Relaxed structures from a DFT study of these cases:
- a (111) superlattice of perovskite SrTiO3 and SrSnO3; 2 and 2 cation planes in turn, stress-free
- perovskite SrSnO3; stress-free

They can include metastable forms, forms that only their symmetry keeps from distorting, and reference structures, such as a clean host or a free molecule. Many lattices were held, and may come from another functional. Learned potentials proposed many of the starting structures, and made any amorphous part.

A crystal, started in the perovskite structure (SnSr2TiO6), loosely relaxed in PBEsol with the lattice free:
{"group": "P2_1", "cell": {"a": 9.694, "b": 5.615, "c": 9.726, "beta": 109.36}, "sites": [["O", "2a", 0.0045, 0.0547, 0.7464], ["O", "2a", 0.005, 0.7148, 0.9657], ["O", "2a", 0.0189, 0.2649, 0.4975], ["O", "2a", 0.2202, 0.7332, 0.7482], ["O", "2a", 0.2494, 0.9559, 0.5008], ["O", "2a", 0.2509, 0.2663, 0.2849], ["O", "2a", 0.2566, 0.7792, 0.2325], ["O", "2a", 0.2586, 0.4269, 0.0093], ["O", "2a", 0.2705, 0.2223, 0.7404], ["O", "2a", 0.4663, 0.7752, 0.0073], ["O", "2a", 0.4971, 0.5547, 0.7387], ["O", "2a", 0.499, 0.2373, 0.5199], ["Sn", "2a", 0.1268, 0.497, 0.1293], ["Sn", "2a", 0.3744, 0.4987, 0.873], ["Sr", "2a", 0.0127, 0.0031, 0.2703], ["Sr", "2a", 0.237, 0.9897, 0.99], ["Sr", "2a", 0.2547, 0.5, 0.5078], ["Sr", "2a", 0.495, 0.5028, 0.2528], ["Ti", "2a", 0.1255, 0.0004, 0.623], ["Ti", "2a", 0.3774, 0.0002, 0.3779]]}

A crystal, started in the perovskite structure (24 O, 4 Sn, 8 Sr and 4 Ti atoms), loosely relaxed in PBEsol with the lattice free:
40
Lattice="3.9403 -3.9601 0.0228 3.9945 3.9688 7.952 -3.9401 -4.0058 7.9433" pbc="T T T"
O 0.019 -1.7 1.791
Ti 1.94 -1.919 2.016
O 3.904 -2.098 2.189
Sr 3.833 -0.001 3.923
Sr 3.904 -3.908 4
O 1.775 -1.978 3.973
Sr 0.036 -3.854 4.053
O -1.745 -1.838 4.052
O 0.019 -5.683 5.774
O 3.85 -1.722 5.752
O 1.672 -0.023 5.868
Ti 1.94 -5.902 5.999
O 2.094 -3.904 6.03
Sn 5.878 -1.956 6
Ti 1.929 -1.947 5.971
O -0.036 -2.121 6.15
O 3.931 1.726 6.294
Sr 3.833 -3.984 7.906
O 2.148 -1.879 7.91
Sr 0.036 -7.837 8.036
O 1.775 -5.961 7.956
O -1.745 -5.821 8.035
Sr -0.036 -3.931 7.96
O 5.543 -2.085 8.007
Sr 3.931 -0.007 8.028
O -0.091 -1.744 9.713
O 1.672 -4.006 9.851
O 5.714 0.111 9.9
Ti 1.929 -5.93 9.954
O -1.846 -3.926 9.99
Sn 1.938 -1.979 9.96
Sn 5.925 -1.939 10
O 2.32 0.014 10.107
O 3.931 -2.257 10.277
O -1.792 -1.902 11.87
Sr 3.932 -3.99 12.011
O 1.603 -2.108 11.967
O 1.774 0.088 13.861
Sn 1.985 -1.962 13.96
O 2.32 -3.969 14.09

A crystal, started in the perovskite structure (SnSr2TiO6), relaxed in PBEsol with the lattice free:
{"group": "Pc", "cell": {"a": 9.733, "b": 5.603, "c": 9.694, "beta": 109.18}, "sites": [["O", "2a", 0.0183, 0.0272, 0.2411], ["O", "2a", 0.2141, 0.4688, 0.5075], ["O", "2a", 0.2433, 0.0257, 0.0339], ["O", "2a", 0.2882, 0.2613, 0.7918], ["O", "2a", 0.479, 0.2451, 0.4713], ["O", "2a", 0.5095, 0.4717, 0.2287], ["O", "2a", 0.5319, 0.017, 0.7505], ["O", "2a", 0.7315, 0.4882, 0], ["O", "2a", 0.7468, 0.0185, 0.5184], ["O", "2a", 0.7699, 0.2544, 0.2654], ["O", "2a", 0.9638, 0.2416, 0.9719], ["O", "2a", 0.9976, 0.4849, 0.7204], ["Sn", "2a", 0.1219, 0.2499, 0.8752], ["Sn", "2a", 0.377, 0.2502, 0.6278], ["Sr", "2a", 0.247, 0.2682, 0.2515], ["Sr", "2a", 0.5156, 0.2324, 0.008], ["Sr", "2a", 0.7478, 0.2658, 0.7461], ["Sr", "2a", 0.9875, 0.2352, 0.4961], ["Ti", "2a", 0.6261, 0.2502, 0.3755], ["Ti", "2a", 0.8731, 0.25, 0.1236]]}

A crystal, started in the perovskite structure (SnSr2TiO6), relaxed in r2SCAN+rVV10 with the lattice free:
{"group": "Pc", "cell": {"a": 9.73, "b": 5.602, "c": 9.699, "beta": 109.11}, "sites": [["O", "2a", 0.0151, 0.0214, 0.2401], ["O", "2a", 0.2196, 0.4763, 0.509], ["O", "2a", 0.2415, 0.019, 0.0286], ["O", "2a", 0.2845, 0.2568, 0.7878], ["O", "2a", 0.4807, 0.2473, 0.4738], ["O", "2a", 0.5105, 0.4774, 0.2325], ["O", "2a", 0.5273, 0.0117, 0.7491], ["O", "2a", 0.7339, 0.491, 0.002], ["O", "2a", 0.7456, 0.0143, 0.5159], ["O", "2a", 0.7689, 0.2527, 0.2655], ["O", "2a", 0.9663, 0.2445, 0.9741], ["O", "2a", 0.9994, 0.4898, 0.7244], ["Sn", "2a", 0.1218, 0.2501, 0.875], ["Sn", "2a", 0.3769, 0.2501, 0.6276], ["Sr", "2a", 0.248, 0.2619, 0.2516], ["Sr", "2a", 0.5131, 0.2382, 0.0065], ["Sr", "2a", 0.7481, 0.2604, 0.7465], ["Sr", "2a", 0.9892, 0.2401, 0.4964], ["Ti", "2a", 0.6265, 0.2499, 0.3752], ["Ti", "2a", 0.873, 0.2501, 0.1232]]}

A crystal, started in the perovskite structure (SnSr2TiO6), relaxed in LDA with the lattice free:
{"group": "Pc", "cell": {"a": 9.645, "b": 5.55, "c": 9.604, "beta": 109.15}, "sites": [["O", "2a", 0.019, 0.0278, 0.2411], ["O", "2a", 0.2134, 0.4688, 0.5078], ["O", "2a", 0.2428, 0.0257, 0.0345], ["O", "2a", 0.289, 0.2616, 0.7925], ["O", "2a", 0.4785, 0.245, 0.4708], ["O", "2a", 0.5096, 0.4711, 0.2282], ["O", "2a", 0.5325, 0.0178, 0.7506], ["O", "2a", 0.7312, 0.4872, 0.0003], ["O", "2a", 0.7469, 0.0192, 0.5193], ["O", "2a", 0.7702, 0.2545, 0.2663], ["O", "2a", 0.963, 0.2411, 0.9711], ["O", "2a", 0.9977, 0.4844, 0.7198], ["Sn", "2a", 0.1219, 0.2497, 0.8751], ["Sn", "2a", 0.3769, 0.2504, 0.6277], ["Sr", "2a", 0.247, 0.2689, 0.2517], ["Sr", "2a", 0.516, 0.2315, 0.0081], ["Sr", "2a", 0.7476, 0.267, 0.7455], ["Sr", "2a", 0.9874, 0.2344, 0.496], ["Ti", "2a", 0.6262, 0.2499, 0.3751], ["Ti", "2a", 0.8731, 0.2501, 0.1232]]}
